Relaxed structures from a DFT study of the etch step (*Si)GeH2(OH) → *SiH + GeH(OH)(g) (GeH(OH) leaving) on Si(111), with one H on each top Si atom

They can include metastable forms, forms that only their symmetry keeps from distorting, and reference structures, such as a clean host or a free molecule. Many lattices were held, and may come from another functional. Learned potentials proposed many of the starting structures, and made any amorphous part.

A slab (1 Ge, 20 H, 1 O and 54 Si atoms), relaxed in r2SCAN+rVV10 with the first 27 atoms held:
76
Lattice="11.531 0 0 -5.7655 9.9861 0 0 0 25" pbc="T T F"
H 1.922 1.11 6
H 5.765 1.11 6
H 9.609 1.11 6
H 0 4.438 6
H 3.844 4.438 6
H 7.687 4.438 6
H -1.922 7.767 6
H 1.922 7.767 6
H 5.766 7.767 6
Si 1.922 1.11 7.496
Si 5.765 1.11 7.496
Si 9.609 1.11 7.496
Si 0 4.438 7.496
Si 3.844 4.438 7.496
Si 7.687 4.438 7.496
Si -1.922 7.767 7.496
Si 1.922 7.767 7.496
Si 5.766 7.767 7.496
Si 0 0 8.28
Si 3.844 0 8.28
Si 7.687 0 8.28
Si -1.922 3.329 8.28
Si 1.922 3.329 8.28
Si 5.766 3.329 8.28
Si -3.844 6.657 8.28
Si 0 6.657 8.28
Si 3.844 6.657 8.28
Si 0.001 0.001 10.629
Si 3.844 0.002 10.626
Si 7.689 0.001 10.629
Si -1.921 3.327 10.629
Si 1.925 3.326 10.629
Si 5.766 3.327 10.629
Si -3.843 6.659 10.625
Si 0.001 6.658 10.624
Si 3.846 6.659 10.629
Si 0.002 2.219 11.418
Si 3.847 2.216 11.419
Si 7.688 2.219 11.419
Si -1.92 5.548 11.408
Si 1.922 5.548 11.409
Si 5.771 5.548 11.41
Si -3.842 8.878 11.413
Si 0.001 8.876 11.408
Si 3.846 8.877 11.418
Si 0.003 2.218 13.77
Si 3.849 2.216 13.771
Si 7.684 2.214 13.771
Si -1.917 5.552 13.756
Si 1.922 5.552 13.758
Si 5.763 5.552 13.76
Si -3.841 8.879 13.763
Si 0.002 8.879 13.754
Si 3.845 8.879 13.771
Si 1.925 1.109 14.532
Si 5.767 1.101 14.54
Si 9.61 1.112 14.532
Si 0.002 4.44 14.523
Si 3.841 4.439 14.521
Si 7.692 4.442 14.51
Si -1.917 7.77 14.52
Si 1.92 7.769 14.523
Si 5.77 7.77 14.529
H 1.921 1.093 16.026
H 5.771 1.074 16.031
H 9.606 1.114 16.028
H -0.006 4.45 16.018
H 7.716 4.463 16.011
H -1.912 7.767 16.015
H 1.911 7.77 16.019
H 5.779 7.771 16.024
Ge 3.901 4.438 16.907
H 6.14 3.871 17.182
O 5.308 3.461 17.444
H 2.715 3.718 17.545
H 4.028 5.86 17.475

A slab (1 Ge, 20 H, 1 O and 54 Si atoms), relaxed in r2SCAN+rVV10 with the first 27 atoms held:
76
Lattice="11.531 0 0 -5.7655 9.9861 0 0 0 25" pbc="T T F"
H 1.922 1.11 6
H 5.765 1.11 6
H 9.609 1.11 6
H 0 4.438 6
H 3.844 4.438 6
H 7.687 4.438 6
H -1.922 7.767 6
H 1.922 7.767 6
H 5.766 7.767 6
Si 1.922 1.11 7.496
Si 5.765 1.11 7.496
Si 9.609 1.11 7.496
Si 0 4.438 7.496
Si 3.844 4.438 7.496
Si 7.687 4.438 7.496
Si -1.922 7.767 7.496
Si 1.922 7.767 7.496
Si 5.766 7.767 7.496
Si 0 0 8.28
Si 3.844 0 8.28
Si 7.687 0 8.28
Si -1.922 3.329 8.28
Si 1.922 3.329 8.28
Si 5.766 3.329 8.28
Si -3.844 6.657 8.28
Si 0 6.657 8.28
Si 3.844 6.657 8.28
Si -1.92 3.328 10.627
Si 1.919 3.332 10.628
Si 5.771 3.331 10.628
Si 0.003 6.655 10.628
Si 3.845 6.655 10.636
Si 7.686 6.653 10.63
Si -1.922 9.981 10.615
Si 1.926 9.984 10.627
Si 5.762 9.985 10.628
Si 0.001 2.217 11.414
Si 3.845 2.214 11.385
Si 7.691 2.216 11.413
Si -1.919 5.546 11.412
Si 1.924 5.548 11.43
Si 5.766 5.546 11.436
Si -3.842 8.876 11.398
Si -0.002 8.877 11.398
Si 3.845 8.873 11.427
Si 3.846 2.197 13.722
Si -3.838 8.877 13.74
Si -0.004 8.88 13.739
Si 0.002 2.216 13.764
Si 7.692 2.213 13.761
Si -1.917 5.547 13.76
Si 5.784 5.547 13.801
Si 1.913 5.559 13.792
Si 3.84 8.873 13.784
Si 1.928 1.105 14.512
Si 5.766 1.107 14.513
Si 9.613 1.109 14.533
Si -0.003 4.431 14.535
Si 3.843 4.417 14.483
Si 7.709 4.424 14.539
Si -1.92 7.769 14.511
Si 1.904 7.785 14.541
Si 5.78 7.781 14.53
H 1.948 1.103 16.006
H 5.745 1.11 16.007
H 9.612 1.119 16.027
H 3.815 4.117 15.982
H -0.013 4.428 16.029
H 7.736 4.412 16.031
H -1.921 7.779 16.006
H 1.828 7.844 16.026
H 5.853 7.846 16.022
Ge 3.954 5.704 17.231
H 6.245 6.056 17.275
O 5.684 5.36 17.637
H 3.409 4.451 18.046

A slab (1 Ge, 20 H, 1 O and 54 Si atoms), relaxed in r2SCAN+rVV10 with the first 27 atoms held:
76
Lattice="11.531 0 0 -5.7655 9.9861 0 0 0 25" pbc="T T F"
H 1.922 1.11 6
H 5.765 1.11 6
H 9.609 1.11 6
H 0 4.438 6
H 3.844 4.438 6
H 7.687 4.438 6
H -1.922 7.767 6
H 1.922 7.767 6
H 5.766 7.767 6
Si 1.922 1.11 7.496
Si 5.765 1.11 7.496
Si 9.609 1.11 7.496
Si 0 4.438 7.496
Si 3.844 4.438 7.496
Si 7.687 4.438 7.496
Si -1.922 7.767 7.496
Si 1.922 7.767 7.496
Si 5.766 7.767 7.496
Si 0 0 8.28
Si 3.844 0 8.28
Si 7.687 0 8.28
Si -1.922 3.329 8.28
Si 1.922 3.329 8.28
Si 5.766 3.329 8.28
Si -3.844 6.657 8.28
Si 0 6.657 8.28
Si 3.844 6.657 8.28
Si -1.921 3.328 10.627
Si 1.919 3.332 10.628
Si 5.77 3.331 10.628
Si 0.003 6.656 10.627
Si 3.846 6.656 10.636
Si 7.686 6.654 10.63
Si -1.923 9.982 10.614
Si 1.926 9.984 10.628
Si 5.761 9.985 10.628
Si 0 2.218 11.414
Si 3.845 2.214 11.385
Si 7.691 2.217 11.414
Si -1.919 5.547 11.412
Si 1.924 5.549 11.429
Si 5.766 5.546 11.435
Si -3.842 8.877 11.398
Si -0.002 8.879 11.397
Si 3.845 8.873 11.431
Si 3.846 2.2 13.724
Si -3.838 8.879 13.739
Si -0.005 8.882 13.737
Si 0.002 2.217 13.764
Si 7.691 2.214 13.763
Si -1.919 5.549 13.76
Si 1.91 5.561 13.79
Si 5.782 5.55 13.8
Si 3.84 8.874 13.789
Si 1.928 1.107 14.512
Si 5.764 1.108 14.514
Si 9.613 1.111 14.534
Si -0.005 4.432 14.534
Si 3.84 4.421 14.482
Si 7.706 4.427 14.538
Si -1.92 7.772 14.511
Si 1.9 7.787 14.541
Si 5.782 7.782 14.534
H 1.948 1.106 16.006
H 5.744 1.108 16.008
H 9.612 1.122 16.028
H 3.806 4.108 15.98
H -0.013 4.43 16.029
H 7.732 4.416 16.031
H -1.922 7.781 16.006
H 1.811 7.848 16.026
H 5.868 7.842 16.025
Ge 3.932 5.734 17.176
H 6.235 5.984 17.327
O 5.621 5.335 17.69
H 3.282 4.547 18.011
